Relaxed structures from a DFT study of B on Mg's site next to interstitial H in MgO (Fm-3m)

They can include metastable forms and reference structures, such as a clean host or a free molecule. Learned potentials proposed many of the starting structures, and made any amorphous part.

A periodic cell (BHMg79O80, charge +2), relaxed in HSE06:
161
Lattice="4.2019 8.4039 -8.4039 8.4039 8.4039 4.2019 8.4039 -8.4039 4.2019" pbc="T T T"
Mg 4.207 6.28 -6.32
O 6.293 6.302 -6.302
Mg 6.317 8.398 -6.314
O 8.397 8.407 -6.3
Mg 10.486 2.122 -4.278
O 8.409 2.101 -4.193
O 12.579 2.1 -4.188
Mg 4.21 4.176 -4.2
O 6.299 4.203 -4.202
Mg 8.403 4.205 -4.201
O 10.506 4.203 -4.199
Mg 12.598 4.206 -4.204
O 4.178 6.297 -4.201
Mg 6.331 6.275 -4.202
O 8.405 6.308 -4.207
Mg 10.507 6.317 -4.214
O 6.303 8.425 -4.199
Mg 8.428 8.397 -4.203
O 10.516 8.411 -4.216
Mg 12.595 8.41 -4.196
O 8.43 10.508 -4.2
Mg 10.521 10.507 -4.217
O 10.52 12.609 -4.205
O 8.44 0.015 -2.078
Mg 10.507 -0.024 -2.147
O 12.583 0.018 -2.068
O 2.091 2.099 -2.093
Mg 4.189 2.098 -2.101
O 6.266 2.1 -2.116
Mg 8.297 2.108 -2.103
O 10.489 2.118 -2.119
Mg 12.625 2.099 -2.143
O 4.19 4.202 -2.1
Mg 6.294 4.207 -2.093
O 8.408 4.2 -2.116
O 12.588 4.17 -2.078
Mg 14.698 4.199 -2.083
O 16.797 4.198 -2.089
Mg 10.499 4.311 -2.103
O 6.296 6.307 -2.111
Mg 8.4 6.311 -2.097
O 10.51 6.34 -2.125
Mg 12.608 6.323 -2.096
O 14.703 6.295 -2.089
Mg 16.81 6.296 -2.092
Mg 6.325 8.389 -2.085
O 8.404 8.412 -2.108
Mg 10.508 8.414 -2.107
O 12.615 8.413 -2.105
Mg 14.708 8.394 -2.076
O 16.81 8.403 -2.093
Mg 8.431 10.504 -2.094
O 10.518 10.505 -2.115
Mg 12.602 10.502 -2.095
O 14.709 10.505 -2.082
Mg 16.806 10.506 -2.089
Mg 10.514 12.588 -2.115
O 12.611 12.6 -2.11
Mg 14.707 12.609 -2.095
O 14.669 2.094 -2.05
H 10.287 2.316 -1.192
Mg 10.505 -2.228 0.008
Mg 6.3 -2.091 -0.003
O 8.45 -2.06 0.002
Mg 12.721 -0.119 -0.014
O 2.087 0.006 0.012
Mg 4.193 0 -0.001
O 6.286 -0.006 -0.001
Mg 8.355 0.067 0
Mg 2.099 2.099 -0.001
O 4.181 2.102 0.011
Mg 6.268 2.116 -0.009
O 8.306 2.105 -0.042
Mg 14.831 2.102 0.012
Mg 4.197 4.2 0.009
O 6.286 4.213 -0.003
Mg 8.443 4.165 -0.02
O 14.664 4.159 0.01
Mg 16.826 4.21 0.001
O 10.502 4.305 -0.04
Mg 12.538 4.255 0.003
Mg 6.311 6.292 0.004
O 8.392 6.317 -0.006
Mg 10.491 6.341 -0.008
O 12.613 6.321 0.002
Mg 14.702 6.304 0.008
O 16.812 6.301 0.013
Mg 18.914 6.295 -0.011
Mg 8.405 8.403 0
O 10.502 8.414 -0.003
Mg 12.603 8.41 0.004
O 14.715 8.403 0.011
Mg 16.804 8.404 0.002
O 18.911 8.424 0.013
Mg 10.507 10.495 0
O 12.601 10.502 -0.002
Mg 14.693 10.504 0
O 10.505 12.579 -0.003
O 10.595 0.322 0.098
O 12.282 2.011 0.098
B 11.075 1.53 0.607
O 10.606 1.999 1.825
Mg 8.364 2.099 2.02
Mg 10.507 4.249 2.022
Mg 6.3 -4.189 2.092
O 8.402 -4.201 2.096
Mg 10.502 -4.227 2.114
Mg 4.202 -2.099 2.097
O 6.308 -2.096 2.093
Mg 8.391 -2.109 2.096
O 10.508 -2.111 2.084
Mg 12.618 -2.126 2.119
Mg 6.293 0.002 2.095
O 8.434 0.006 2.089
O 12.598 0.005 2.094
Mg 4.213 2.103 2.098
O 6.295 2.101 2.098
O 14.713 2.099 2.083
Mg 6.307 4.202 2.087
O 8.435 4.174 2.083
O 12.598 4.177 2.092
Mg 14.717 4.221 2.097
O 16.815 4.207 2.1
O 6.305 6.301 2.105
Mg 8.405 6.302 2.085
O 10.504 6.317 2.104
Mg 12.602 6.319 2.103
O 14.711 6.304 2.105
Mg 16.81 6.311 2.109
O 18.919 6.332 2.143
O 8.397 8.408 2.103
Mg 10.501 8.407 2.102
O 12.597 8.406 2.106
Mg 14.686 8.401 2.102
Mg 10.482 -0.126 2.228
Mg 12.729 2.127 2.226
O 10.492 -4.212 4.216
O 8.415 -2.1 4.2
Mg 10.503 -2.134 4.238
O 12.594 -2.1 4.206
O 10.512 0.014 4.212
Mg 12.62 -0.018 4.227
O 14.7 0.007 4.2
O 8.451 2.095 4.153
O 12.589 2.098 4.209
Mg 14.735 2.102 4.226
O 16.807 2.101 4.197
Mg 8.417 4.191 4.177
O 10.511 4.162 4.159
Mg 12.6 4.221 4.207
O 14.709 4.204 4.193
Mg 16.804 4.191 4.199
O 8.403 6.301 4.202
Mg 10.502 6.301 4.19
O 12.597 6.299 4.2
Mg 8.406 8.398 4.187
Mg 10.505 2.1 4.304
Mg 14.71 -0.009 6.299
O 14.703 2.106 6.292
Mg 16.813 2.099 6.298
O 12.602 4.202 6.3

A periodic cell (BHMg79O80), relaxed in HSE06:
161
Lattice="4.2019 8.4039 -8.4039 8.4039 8.4039 4.2019 8.4039 -8.4039 4.2019" pbc="T T T"
Mg 4.2 6.301 -6.316
O 6.296 6.297 -6.308
Mg 6.294 8.404 -6.308
O 8.386 8.405 -6.297
Mg 8.389 10.505 -6.291
Mg 10.495 2.113 -4.266
O 8.383 2.101 -4.234
Mg 4.211 4.191 -4.203
O 6.302 4.203 -4.207
Mg 8.416 4.191 -4.198
O 10.506 4.227 -4.237
Mg 12.587 4.198 -4.202
O 4.199 6.292 -4.198
Mg 6.324 6.278 -4.199
O 8.401 6.303 -4.207
Mg 10.504 6.298 -4.2
O 6.307 8.403 -4.193
Mg 8.411 8.396 -4.2
O 10.507 8.411 -4.213
O 8.398 10.506 -4.192
Mg 10.508 10.508 -4.216
O 10.51 12.611 -4.201
O 10.506 2.1 -2.324
Mg 6.302 0.019 -2.095
O 8.427 0.01 -2.078
O 12.601 -0.001 -2.085
Mg 10.513 0.081 -2.125
O 2.101 2.107 -2.109
Mg 4.193 2.103 -2.108
O 6.271 2.102 -2.122
Mg 8.454 2.107 -2.052
Mg 12.521 2.093 -2.121
O 14.658 2.094 -2.057
O 4.193 4.201 -2.1
Mg 6.313 4.186 -2.088
O 8.407 4.198 -2.101
Mg 10.498 4.152 -2.052
O 12.593 4.181 -2.076
Mg 14.679 4.19 -2.081
O 16.785 4.196 -2.084
O 6.311 6.291 -2.104
Mg 8.419 6.29 -2.091
O 10.507 6.334 -2.127
Mg 12.589 6.304 -2.093
O 14.698 6.296 -2.091
Mg 16.805 6.294 -2.09
Mg 6.324 8.378 -2.081
O 8.405 8.41 -2.104
Mg 10.507 8.41 -2.113
O 12.61 8.415 -2.11
Mg 14.706 8.398 -2.089
Mg 8.414 10.507 -2.1
O 10.512 10.511 -2.116
Mg 12.608 10.506 -2.107
O 14.702 10.505 -2.108
Mg 16.803 10.505 -2.1
Mg 10.511 12.609 -2.11
O 12.609 12.605 -2.114
Mg 14.708 12.604 -2.105
H 10.275 2.328 -0.23
Mg 6.302 -2.084 -0.004
O 8.44 -2.059 0.003
Mg 10.516 -2.141 0.008
Mg 12.683 -0.082 0.019
O 2.092 0.006 0.009
Mg 4.187 -0.002 0.001
O 6.267 -0.015 0.002
Mg 8.381 0.083 0.007
Mg 2.083 2.103 0.006
O 4.168 2.103 0.012
Mg 6.235 2.112 -0.008
O 8.179 2.1 0.001
Mg 14.741 2.091 0.016
Mg 4.189 4.203 0.012
O 6.268 4.219 0.005
Mg 8.454 4.15 -0.006
Mg 12.522 4.228 0.01
O 14.665 4.169 0.014
Mg 16.807 4.206 0.005
O 10.506 4.425 0.001
Mg 6.313 6.285 0.005
O 8.383 6.329 0
O 12.625 6.338 0.004
Mg 14.698 6.307 0.008
O 16.803 6.3 0.01
Mg 18.911 6.308 -0.003
Mg 10.495 6.368 -0.011
Mg 8.402 8.406 0
O 10.505 8.427 -0.007
Mg 12.613 8.416 0
O 14.714 8.407 0.003
Mg 16.813 8.417 0.002
O 18.911 8.381 -0.032
Mg 10.508 10.507 -0.007
O 12.602 10.51 -0.012
Mg 14.715 10.507 0.007
O 10.508 12.605 -0.007
O 10.632 0.185 0.127
O 12.418 1.972 0.128
B 10.934 1.67 0.43
O 10.632 1.972 1.913
Mg 8.381 2.093 2.017
Mg 10.512 4.226 2.018
Mg 6.3 -4.187 2.091
O 8.406 -4.193 2.086
Mg 10.502 -4.21 2.107
Mg 4.199 -2.101 2.098
O 6.304 -2.09 2.09
Mg 8.397 -2.097 2.097
O 10.511 -2.11 2.098
Mg 12.626 -2.126 2.123
Mg 6.29 0.006 2.095
O 8.422 0.003 2.097
O 12.644 -0.041 2.139
O 6.266 2.101 2.122
O 14.713 2.097 2.101
Mg 6.301 4.195 2.089
O 8.426 4.178 2.09
O 12.604 4.188 2.099
Mg 14.705 4.217 2.098
O 16.811 4.212 2.101
O 6.303 6.29 2.102
Mg 8.409 6.3 2.085
O 10.505 6.336 2.12
Mg 12.6 6.32 2.097
O 14.711 6.309 2.105
Mg 16.818 6.327 2.11
O 18.917 6.34 2.132
O 8.405 8.409 2.095
Mg 10.502 8.414 2.105
O 12.599 8.414 2.103
Mg 10.524 -0.081 2.179
Mg 12.683 2.082 2.178
O 8.42 -6.302 4.17
O 10.492 -4.205 4.213
O 8.412 -2.099 4.2
Mg 10.499 -2.123 4.227
O 12.595 -2.109 4.216
Mg 8.397 0.002 4.198
O 10.511 0.001 4.209
Mg 12.623 -0.024 4.222
O 14.709 0.003 4.209
O 8.438 2.096 4.157
Mg 10.512 2.091 4.237
O 12.601 2.096 4.205
Mg 14.724 2.103 4.215
O 16.811 2.109 4.194
Mg 8.414 4.193 4.177
O 10.509 4.167 4.159
Mg 12.6 4.213 4.195
O 14.711 4.211 4.193
Mg 16.81 4.209 4.197
O 8.406 6.296 4.198
Mg 10.5 6.301 4.189
O 12.596 6.299 4.199
O 12.604 -0.007 6.301
Mg 14.711 -0.012 6.299
O 14.706 2.106 6.281
Mg 16.815 2.104 6.295
O 12.6 4.205 6.288
Mg 16.803 0.002 8.391

A periodic cell (BHMg79O80, charge +2), relaxed in DD-r2SCAN (33.3% exact exchange):
161
Lattice="4.1658 8.3316 -8.3316 8.3316 8.3316 4.1658 8.3316 -8.3316 4.1658" pbc="T T T"
Mg 4.169 6.228 -6.266
Mg 6.261 8.327 -6.261
O 6.238 6.249 -6.249
O 8.323 8.336 -6.246
O 8.334 2.085 -4.157
Mg 10.394 2.105 -4.238
O 12.469 2.083 -4.152
Mg 4.172 4.142 -4.164
O 6.244 4.168 -4.166
Mg 8.329 4.171 -4.166
O 10.414 4.169 -4.163
Mg 12.489 4.171 -4.169
O 4.142 6.245 -4.165
Mg 6.274 6.223 -4.166
O 8.331 6.255 -4.171
Mg 10.415 6.264 -4.178
Mg 8.353 8.327 -4.167
O 10.424 8.34 -4.18
Mg 12.485 8.338 -4.16
O 6.248 8.353 -4.163
O 8.354 10.419 -4.165
Mg 10.429 10.418 -4.181
O 10.427 12.502 -4.169
O 12.494 14.58 -4.166
O 8.364 0.016 -2.061
Mg 10.414 -0.021 -2.126
O 12.473 0.02 -2.051
O 2.071 2.082 -2.076
Mg 4.151 2.081 -2.083
O 6.211 2.083 -2.098
Mg 8.224 2.091 -2.087
O 10.396 2.102 -2.102
Mg 12.514 2.084 -2.123
O 12.478 4.136 -2.061
O 4.153 4.167 -2.082
Mg 6.238 4.171 -2.076
O 8.334 4.165 -2.098
Mg 14.57 4.165 -2.066
O 16.651 4.163 -2.072
Mg 10.407 4.275 -2.087
O 14.575 6.242 -2.071
Mg 16.664 6.244 -2.075
O 6.241 6.254 -2.093
Mg 8.326 6.258 -2.08
O 10.417 6.286 -2.106
Mg 12.498 6.27 -2.079
Mg 6.269 8.319 -2.067
O 8.33 8.34 -2.09
Mg 10.416 8.343 -2.088
O 12.504 8.342 -2.088
Mg 14.58 8.324 -2.06
O 16.663 8.332 -2.076
Mg 8.356 10.416 -2.077
O 10.425 10.416 -2.097
Mg 12.492 10.414 -2.078
O 14.581 10.416 -2.067
Mg 16.66 10.417 -2.072
Mg 10.421 12.483 -2.096
O 12.501 12.494 -2.092
Mg 14.579 12.501 -2.079
O 14.542 2.077 -2.034
H 10.187 2.308 -1.187
Mg 10.414 -2.203 0.007
Mg 6.245 -2.072 -0.003
O 8.374 -2.041 0.002
Mg 12.609 -0.115 -0.014
O 2.068 0.007 0.012
Mg 4.156 0.002 -0.001
O 6.231 -0.003 -0.002
Mg 8.282 0.066 0
Mg 2.079 2.082 -0.001
O 4.144 2.085 0.01
Mg 6.213 2.098 -0.009
O 8.239 2.088 -0.042
Mg 14.697 2.085 0.011
Mg 8.366 4.133 -0.02
O 14.537 4.125 0.009
Mg 4.159 4.165 0.008
O 6.232 4.177 -0.003
Mg 12.43 4.218 0.002
Mg 16.679 4.175 0.001
O 10.41 4.262 -0.04
Mg 6.255 6.239 0.003
O 16.665 6.248 0.012
Mg 18.749 6.243 -0.01
O 8.319 6.262 -0.007
Mg 10.399 6.286 -0.008
O 12.502 6.267 0.002
Mg 14.574 6.251 0.007
Mg 8.331 8.333 0
O 10.41 8.343 -0.003
Mg 12.493 8.339 0.004
O 14.586 8.332 0.01
Mg 16.657 8.333 0.001
O 18.747 8.353 0.013
Mg 10.415 10.406 0
O 12.491 10.414 -0.003
Mg 14.565 10.415 -0.001
O 10.413 12.474 -0.003
O 10.501 0.316 0.096
O 12.179 1.996 0.096
B 10.975 1.522 0.599
O 10.513 1.984 1.815
Mg 8.292 2.083 2.004
Mg 10.414 4.211 2.006
Mg 6.244 -4.152 2.074
O 8.328 -4.163 2.078
Mg 10.41 -4.188 2.095
Mg 4.164 -2.079 2.078
O 6.252 -2.077 2.075
Mg 8.317 -2.089 2.078
O 10.416 -2.091 2.066
Mg 12.508 -2.107 2.101
Mg 6.238 0.004 2.077
O 8.36 0.008 2.071
O 12.487 0.008 2.075
Mg 4.175 2.086 2.079
O 6.24 2.084 2.079
O 14.585 2.082 2.065
O 8.359 4.141 2.065
O 12.488 4.142 2.074
Mg 6.251 4.167 2.07
Mg 14.589 4.186 2.08
O 16.668 4.173 2.082
O 6.249 6.248 2.087
Mg 8.33 6.249 2.068
O 10.412 6.262 2.085
Mg 12.492 6.265 2.084
O 14.583 6.251 2.086
Mg 16.663 6.258 2.09
O 18.754 6.279 2.123
O 8.324 8.337 2.084
Mg 10.409 8.336 2.083
O 12.487 8.334 2.087
Mg 14.559 8.33 2.084
Mg 10.39 -0.123 2.208
Mg 12.617 2.11 2.206
O 8.376 2.078 4.117
O 10.419 4.128 4.123
Mg 8.342 4.157 4.141
O 10.4 -4.174 4.179
O 8.34 -2.08 4.164
Mg 10.411 -2.113 4.2
O 12.484 -2.081 4.169
O 10.42 0.014 4.175
Mg 12.51 -0.016 4.191
O 14.572 0.008 4.163
O 12.481 2.081 4.172
Mg 14.606 2.085 4.189
O 16.661 2.085 4.161
Mg 12.491 4.186 4.171
O 14.58 4.17 4.157
Mg 16.659 4.157 4.163
Mg 10.41 6.248 4.154
O 12.488 6.247 4.164
Mg 8.332 8.328 4.151
Mg 10.414 2.083 4.261
Mg 14.581 -0.007 6.245
O 14.575 2.089 6.239
Mg 16.666 2.082 6.244
O 12.492 4.167 6.245

A periodic cell (BHMg79O80), relaxed in DD-r2SCAN (33.3% exact exchange):
161
Lattice="4.1658 8.3316 -8.3316 8.3316 8.3316 4.1658 8.3316 -8.3316 4.1658" pbc="T T T"
Mg 4.165 6.246 -6.26
O 6.243 6.243 -6.252
Mg 6.242 8.331 -6.252
O 8.315 8.332 -6.242
Mg 8.317 10.414 -6.236
O 8.313 2.082 -4.195
Mg 10.406 2.093 -4.228
Mg 4.175 4.155 -4.165
O 6.249 4.166 -4.17
Mg 8.344 4.154 -4.16
O 10.416 4.189 -4.198
Mg 12.48 4.161 -4.164
O 4.164 6.237 -4.161
Mg 6.27 6.223 -4.162
O 8.33 6.248 -4.169
Mg 10.414 6.243 -4.162
O 6.254 8.33 -4.156
Mg 8.339 8.324 -4.163
O 10.417 8.338 -4.175
O 8.326 10.415 -4.155
Mg 10.418 10.417 -4.178
O 10.419 12.501 -4.163
O 10.416 2.08 -2.3
Mg 6.248 0.017 -2.076
O 8.354 0.008 -2.06
O 12.494 -0.003 -2.065
Mg 10.423 0.078 -2.105
O 2.083 2.088 -2.089
Mg 4.158 2.084 -2.088
O 6.218 2.083 -2.102
Mg 12.415 2.074 -2.101
Mg 6.259 4.149 -2.07
O 12.487 4.145 -2.058
O 4.158 4.163 -2.081
O 8.335 4.162 -2.082
Mg 14.554 4.154 -2.063
O 16.642 4.16 -2.066
O 6.257 6.237 -2.085
Mg 8.347 6.235 -2.072
Mg 12.482 6.249 -2.074
O 14.573 6.241 -2.072
Mg 16.661 6.239 -2.071
O 10.418 6.278 -2.106
Mg 6.271 8.306 -2.062
O 8.334 8.337 -2.084
Mg 10.417 8.337 -2.093
O 12.502 8.341 -2.09
Mg 14.58 8.325 -2.07
Mg 8.343 10.416 -2.081
O 10.422 10.42 -2.096
Mg 12.501 10.415 -2.088
O 14.577 10.413 -2.09
Mg 16.659 10.414 -2.081
Mg 10.421 12.5 -2.089
O 12.501 12.496 -2.094
Mg 14.582 12.494 -2.086
Mg 8.38 2.089 -2.034
O 14.533 2.075 -2.04
Mg 10.409 4.117 -2.034
H 10.188 2.307 -0.225
Mg 6.248 -2.067 -0.002
Mg 10.426 -2.118 0.009
O 8.367 -2.043 0.005
Mg 12.575 -0.082 0.019
O 2.075 0.004 0.01
Mg 4.152 -0.003 0.002
O 6.215 -0.016 0.004
Mg 8.31 0.08 0.008
Mg 2.066 2.083 0.007
O 4.133 2.084 0.013
Mg 6.182 2.093 -0.007
O 8.112 2.08 0.003
Mg 14.61 2.072 0.016
Mg 8.38 4.115 -0.005
O 14.54 4.134 0.015
Mg 4.154 4.166 0.012
O 6.215 4.181 0.006
Mg 12.417 4.19 0.01
Mg 16.662 4.168 0.005
O 10.417 4.383 0.003
Mg 6.259 6.231 0.006
O 16.659 6.245 0.011
O 8.312 6.273 0.001
Mg 10.405 6.312 -0.009
O 12.516 6.282 0.005
Mg 14.572 6.251 0.008
Mg 18.749 6.253 -0.001
Mg 8.331 8.333 0.002
Mg 12.505 8.343 0.001
O 14.588 8.334 0.004
Mg 16.669 8.343 0.004
O 18.749 8.309 -0.029
O 10.415 8.354 -0.005
Mg 10.419 10.417 -0.005
O 12.495 10.418 -0.011
Mg 14.589 10.416 0.008
O 10.418 12.497 -0.005
O 10.54 0.176 0.126
O 12.319 1.956 0.127
B 10.84 1.655 0.427
O 10.54 1.956 1.906
Mg 8.309 2.075 2.003
Mg 10.422 4.188 2.003
Mg 6.247 -4.152 2.075
O 8.334 -4.158 2.07
Mg 10.412 -4.175 2.09
Mg 4.164 -2.083 2.081
O 6.25 -2.073 2.074
Mg 8.325 -2.08 2.081
O 10.422 -2.093 2.082
Mg 12.518 -2.109 2.105
Mg 6.237 0.005 2.079
O 8.35 0.001 2.081
O 12.534 -0.04 2.12
O 6.214 2.082 2.104
O 14.588 2.078 2.085
O 8.353 4.142 2.075
O 12.497 4.15 2.083
Mg 6.247 4.159 2.073
Mg 14.58 4.179 2.082
O 16.667 4.175 2.085
O 6.249 6.236 2.086
Mg 8.337 6.245 2.069
O 10.416 6.279 2.102
Mg 12.493 6.264 2.081
O 14.585 6.254 2.088
Mg 16.673 6.271 2.092
O 18.755 6.284 2.114
O 8.333 8.336 2.078
Mg 10.413 8.341 2.088
O 12.491 8.34 2.086
Mg 10.433 -0.081 2.162
Mg 12.575 2.065 2.161
O 8.347 -6.249 4.136
O 8.364 2.077 4.124
O 10.419 4.132 4.125
Mg 8.342 4.157 4.143
O 10.403 -4.169 4.177
O 8.34 -2.082 4.165
Mg 10.409 -2.105 4.192
O 12.488 -2.091 4.18
Mg 8.326 0.001 4.164
O 10.421 0 4.174
Mg 12.515 -0.023 4.187
O 14.584 0.002 4.173
Mg 10.422 2.072 4.196
O 12.495 2.077 4.17
Mg 14.598 2.085 4.18
O 16.667 2.09 4.159
Mg 12.493 4.175 4.161
O 14.585 4.174 4.159
Mg 16.667 4.173 4.163
O 8.334 6.242 4.163
Mg 10.411 6.246 4.155
O 12.489 6.244 4.165
O 12.496 -0.007 6.248
Mg 14.585 -0.013 6.246
O 14.581 2.086 6.228
Mg 16.671 2.085 6.242
O 12.492 4.168 6.235
Mg 16.659 0.001 8.321

A periodic cell (BHMg79O80, charge +2), relaxed in r2SCAN:
161
Lattice="4.2038 8.4076 -8.4076 8.4076 8.4076 4.2038 8.4076 -8.4076 4.2038" pbc="T T T"
Mg 4.207 6.285 -6.323
O 6.295 6.306 -6.306
Mg 6.318 8.403 -6.318
O 8.399 8.412 -6.303
Mg 10.489 2.124 -4.278
O 8.41 2.104 -4.195
O 12.583 2.102 -4.189
Mg 4.21 4.18 -4.202
O 6.3 4.207 -4.204
Mg 8.405 4.209 -4.203
O 10.509 4.207 -4.201
Mg 12.603 4.209 -4.206
O 4.179 6.302 -4.203
Mg 6.331 6.28 -4.204
O 8.407 6.312 -4.209
Mg 10.51 6.321 -4.216
O 6.304 8.43 -4.201
Mg 8.43 8.403 -4.205
O 10.519 8.417 -4.218
Mg 12.599 8.414 -4.198
O 8.431 10.514 -4.203
Mg 10.524 10.513 -4.22
O 10.522 12.616 -4.207
O 12.608 14.713 -4.204
O 8.441 0.016 -2.08
Mg 10.51 -0.022 -2.146
O 12.587 0.02 -2.07
O 2.09 2.101 -2.095
Mg 4.189 2.1 -2.102
O 6.268 2.103 -2.117
Mg 8.3 2.11 -2.104
O 10.491 2.12 -2.122
Mg 12.628 2.102 -2.143
O 14.674 2.096 -2.052
O 4.191 4.205 -2.101
Mg 6.295 4.21 -2.095
O 8.41 4.203 -2.117
O 12.592 4.174 -2.08
Mg 14.703 4.202 -2.085
O 16.803 4.201 -2.09
Mg 10.502 4.313 -2.105
O 6.298 6.311 -2.112
Mg 8.402 6.315 -2.099
O 10.512 6.344 -2.125
Mg 12.612 6.327 -2.098
O 14.708 6.3 -2.09
Mg 16.816 6.3 -2.094
Mg 6.326 8.394 -2.086
O 8.406 8.417 -2.109
Mg 10.511 8.419 -2.108
O 12.619 8.418 -2.107
Mg 14.713 8.4 -2.078
O 16.815 8.408 -2.095
Mg 8.433 10.51 -2.096
O 10.521 10.511 -2.116
Mg 12.606 10.508 -2.096
O 14.714 10.511 -2.085
Mg 16.812 10.512 -2.09
Mg 10.517 12.596 -2.115
O 12.615 12.608 -2.111
Mg 14.712 12.616 -2.097
H 10.285 2.324 -1.193
Mg 10.508 -2.225 0.007
Mg 6.302 -2.091 -0.003
O 8.451 -2.06 0.002
Mg 12.723 -0.116 -0.014
O 2.087 0.008 0.012
Mg 4.194 0.002 -0.001
O 6.287 -0.004 -0.001
Mg 8.358 0.067 0
Mg 2.098 2.101 -0.001
O 4.181 2.105 0.01
Mg 6.27 2.117 -0.009
O 8.312 2.107 -0.042
Mg 14.833 2.104 0.011
Mg 4.197 4.203 0.008
O 6.289 4.215 -0.003
Mg 8.444 4.169 -0.02
O 14.67 4.163 0.009
Mg 16.832 4.213 0.001
O 10.505 4.304 -0.04
Mg 12.543 4.257 0.003
Mg 6.312 6.296 0.003
O 8.395 6.32 -0.007
Mg 10.494 6.344 -0.008
O 12.616 6.324 0.002
Mg 14.707 6.308 0.007
O 16.817 6.305 0.012
Mg 18.921 6.3 -0.011
Mg 8.407 8.409 0
O 10.505 8.419 -0.003
Mg 12.607 8.415 0.004
O 14.719 8.409 0.011
Mg 16.81 8.409 0.002
O 18.918 8.429 0.013
Mg 10.51 10.501 0
O 12.605 10.509 -0.003
Mg 14.698 10.51 0
O 10.508 12.587 -0.003
O 10.596 0.32 0.095
O 12.289 2.016 0.095
B 11.074 1.537 0.603
O 10.607 2.004 1.829
Mg 8.368 2.101 2.021
Mg 10.51 4.25 2.024
Mg 6.301 -4.189 2.093
O 8.404 -4.201 2.097
Mg 10.505 -4.227 2.114
Mg 4.202 -2.098 2.097
O 6.309 -2.096 2.094
Mg 8.393 -2.108 2.097
O 10.511 -2.11 2.085
Mg 12.622 -2.126 2.12
Mg 6.295 0.004 2.096
O 8.437 0.008 2.09
O 12.602 0.007 2.095
Mg 4.213 2.105 2.098
O 6.297 2.103 2.098
O 14.718 2.101 2.083
Mg 6.308 4.205 2.088
O 8.436 4.178 2.084
O 12.602 4.18 2.093
Mg 14.722 4.224 2.098
O 16.821 4.21 2.101
O 6.306 6.305 2.106
Mg 8.407 6.306 2.086
O 10.507 6.32 2.104
Mg 12.605 6.322 2.103
O 14.716 6.308 2.105
Mg 16.815 6.315 2.109
O 18.925 6.336 2.143
O 8.399 8.413 2.103
Mg 10.504 8.412 2.102
O 12.601 8.411 2.106
Mg 14.691 8.406 2.103
Mg 10.485 -0.123 2.227
Mg 12.731 2.129 2.225
O 10.495 -4.212 4.217
O 8.416 -2.099 4.202
Mg 10.506 -2.132 4.238
O 12.598 -2.1 4.207
O 10.515 0.015 4.213
Mg 12.624 -0.017 4.229
O 14.705 0.009 4.201
O 8.453 2.097 4.155
O 12.594 2.1 4.21
Mg 14.739 2.104 4.227
O 16.813 2.104 4.199
Mg 8.419 4.194 4.179
O 10.514 4.165 4.16
Mg 12.605 4.224 4.209
O 14.713 4.208 4.195
Mg 16.81 4.194 4.2
Mg 10.505 6.305 4.192
O 12.601 6.304 4.202
Mg 8.408 8.404 4.189
Mg 10.508 2.102 4.302
Mg 14.714 -0.007 6.302
O 14.707 2.108 6.295
Mg 16.818 2.101 6.301
O 12.606 4.205 6.302
